Relaxed structures: P63/mmc Dy(10-10) on Fm-3m LiF(100)

3 cells of Dy(10-10) on 8 of LiF(100), with [0001] along [011]; the film is strained by +3.3% and +0.8% in the plane and −1.4% along its normal. The learned potential PET-MAD placed the film on the substrate, for up to three pairs of terminations. DFT then relaxed up to 6 Å on each side of the interface, with the rest of the substrate held and the rest of the film rigid, and the same atoms of each slab alone.

The interface (Dy24F72Li72), relaxed in r2SCAN+rVV10:
168
Lattice="5.6093 0 0 0 11.2186 0 0 0 43.2" pbc="T T F"
F 1.407 1.402 7.081
F 4.212 1.402 7.081
F 1.407 4.207 7.081
F 4.212 4.207 7.081
F 1.407 7.011 7.081
F 4.212 7.011 7.081
F 1.407 9.816 7.081
F 4.212 9.816 7.081
Li 0.002 2.803 7.163
Li 2.806 2.803 7.163
Li 0.002 5.607 7.163
Li 2.806 5.607 7.163
Li 0.002 8.412 7.163
Li 2.806 8.412 7.163
Li 0.002 11.217 7.163
Li 2.806 11.217 7.163
F 0.003 0 9.107
F 2.807 0 9.107
Li 1.407 1.404 9.097
Li 4.211 1.404 9.097
F 0.003 2.804 9.107
F 2.807 2.804 9.107
Li 1.407 4.209 9.097
Li 4.211 4.209 9.097
F 0.003 5.609 9.107
F 2.807 5.609 9.107
Li 1.407 7.013 9.097
Li 4.211 7.013 9.097
F 0.003 8.413 9.107
F 2.807 8.413 9.107
Li 1.407 9.818 9.097
Li 4.211 9.818 9.097
Li 0 0 11.097
Li 2.805 0 11.097
F 1.402 1.402 11.097
F 4.207 1.402 11.097
Li 0 2.805 11.097
Li 2.805 2.805 11.097
F 1.402 4.207 11.097
F 4.207 4.207 11.097
Li 0 5.609 11.097
Li 2.805 5.609 11.097
F 1.402 7.012 11.097
F 4.207 7.012 11.097
Li 0 8.414 11.097
Li 2.805 8.414 11.097
F 1.402 9.816 11.097
F 4.207 9.816 11.097
F 0 0 13.08
F 2.805 0 13.08
Li 1.402 1.402 13.08
Li 4.207 1.402 13.08
F 0 2.805 13.08
F 2.805 2.805 13.08
Li 1.402 4.207 13.08
Li 4.207 4.207 13.08
F 0 5.609 13.08
F 2.805 5.609 13.08
Li 1.402 7.012 13.08
Li 4.207 7.012 13.08
F 0 8.414 13.08
F 2.805 8.414 13.08
Li 1.402 9.816 13.08
Li 4.207 9.816 13.08
Li 0 0 15.063
Li 2.805 0 15.063
F 1.402 1.402 15.063
F 4.207 1.402 15.063
Li 0 2.805 15.063
Li 2.805 2.805 15.063
F 1.402 4.207 15.063
F 4.207 4.207 15.063
Li 0 5.609 15.063
Li 2.805 5.609 15.063
F 1.402 7.012 15.063
F 4.207 7.012 15.063
Li 0 8.414 15.063
Li 2.805 8.414 15.063
F 1.402 9.816 15.063
F 4.207 9.816 15.063
F 0 0 17.046
F 2.805 0 17.046
Li 1.402 1.402 17.046
Li 4.207 1.402 17.046
F 0 2.805 17.046
F 2.805 2.805 17.046
Li 1.402 4.207 17.046
Li 4.207 4.207 17.046
F 0 5.609 17.046
F 2.805 5.609 17.046
Li 1.402 7.012 17.046
Li 4.207 7.012 17.046
F 0 8.414 17.046
F 2.805 8.414 17.046
Li 1.402 9.816 17.046
Li 4.207 9.816 17.046
Li 2.816 0.001 19.043
Li 5.599 0.001 19.043
F 1.402 1.413 19.042
F 4.207 1.411 19.034
Li 2.81 2.805 19.05
Li 5.604 2.805 19.05
F 4.207 4.215 19.039
F 4.207 7.003 19.038
Li 2.81 8.414 19.049
Li 5.605 8.414 19.049
F 1.402 9.807 19.041
F 4.207 9.809 19.034
F 1.402 4.215 19.066
Li 0.003 5.609 19.052
Li 2.803 5.609 19.052
F 1.402 7.004 19.065
F 2.828 0.001 21.001
F 5.586 0.001 21.001
Li 1.403 1.416 21.001
Li 4.207 4.211 20.993
Li 4.207 7.009 20.991
Li 1.403 9.804 20.999
Li 4.207 1.402 21.057
F 2.846 2.818 21.055
F 5.569 2.818 21.055
Li 1.403 4.217 21.073
F 2.857 5.61 21.095
F 5.558 5.61 21.094
Li 1.403 7.003 21.071
F 2.845 8.4 21.052
F 5.569 8.4 21.052
Li 4.207 9.817 21.058
F 1.403 1.392 22.87
F 1.403 4.196 22.939
F 1.403 7.025 22.937
F 1.403 9.827 22.868
Li 0.091 -0.001 22.958
Li 2.714 -0.001 22.959
Li 0.089 2.744 23.092
Li 2.716 2.744 23.093
Li 0.088 8.476 23.085
Li 2.717 8.476 23.086
F 4.207 1.329 23.183
Li 0.119 5.611 23.213
Li 2.687 5.611 23.214
F 4.207 9.885 23.164
F 4.208 4.133 23.517
F 4.207 7.091 23.516
Dy 4.209 0.019 25.771
Dy 4.209 3.814 25.847
Dy 4.208 7.432 25.844
Dy 1.404 1.87 26.91
Dy 1.404 9.378 26.906
Dy 1.404 5.624 26.982
Dy 4.209 1.87 28.8
Dy 4.209 9.378 28.798
Dy 4.209 5.624 28.854
Dy 1.404 0.014 29.877
Dy 1.404 3.739 29.877
Dy 1.404 7.51 29.876
Dy 4.209 0.014 32
Dy 4.209 3.754 32
Dy 4.209 7.493 32
Dy 1.404 1.886 33.012
Dy 1.404 5.626 33.012
Dy 1.404 9.365 33.012
Dy 4.208 1.877 35.008
Dy 4.208 5.617 35.008
Dy 4.208 9.356 35.008
Dy 1.402 0.011 36.036
Dy 1.402 3.751 36.036
Dy 1.402 7.49 36.036

The strained slab of P63/mmc Dy(10-10) alone (Dy24), relaxed in r2SCAN+rVV10:
24
Lattice="5.6093 0 0 0 11.2186 0 0 0 24" pbc="T T F"
Dy 4.217 0.013 6.976
Dy 4.217 3.753 6.977
Dy 4.217 7.492 6.976
Dy 1.412 1.883 8.012
Dy 1.412 5.622 8.012
Dy 1.412 9.362 8.012
Dy 4.217 1.883 9.906
Dy 4.217 5.623 9.906
Dy 4.217 9.363 9.906
Dy 1.413 0.013 10.945
Dy 1.413 3.753 10.945
Dy 1.413 7.492 10.945
Dy 4.218 0.013 13.091
Dy 4.218 3.753 13.091
Dy 4.218 7.493 13.091
Dy 1.414 1.885 14.102
Dy 1.414 5.625 14.102
Dy 1.414 9.364 14.102
Dy 4.218 1.876 16.099
Dy 4.218 5.616 16.099
Dy 4.218 9.355 16.099
Dy 1.412 0.011 17.127
Dy 1.412 3.75 17.127
Dy 1.412 7.49 17.127
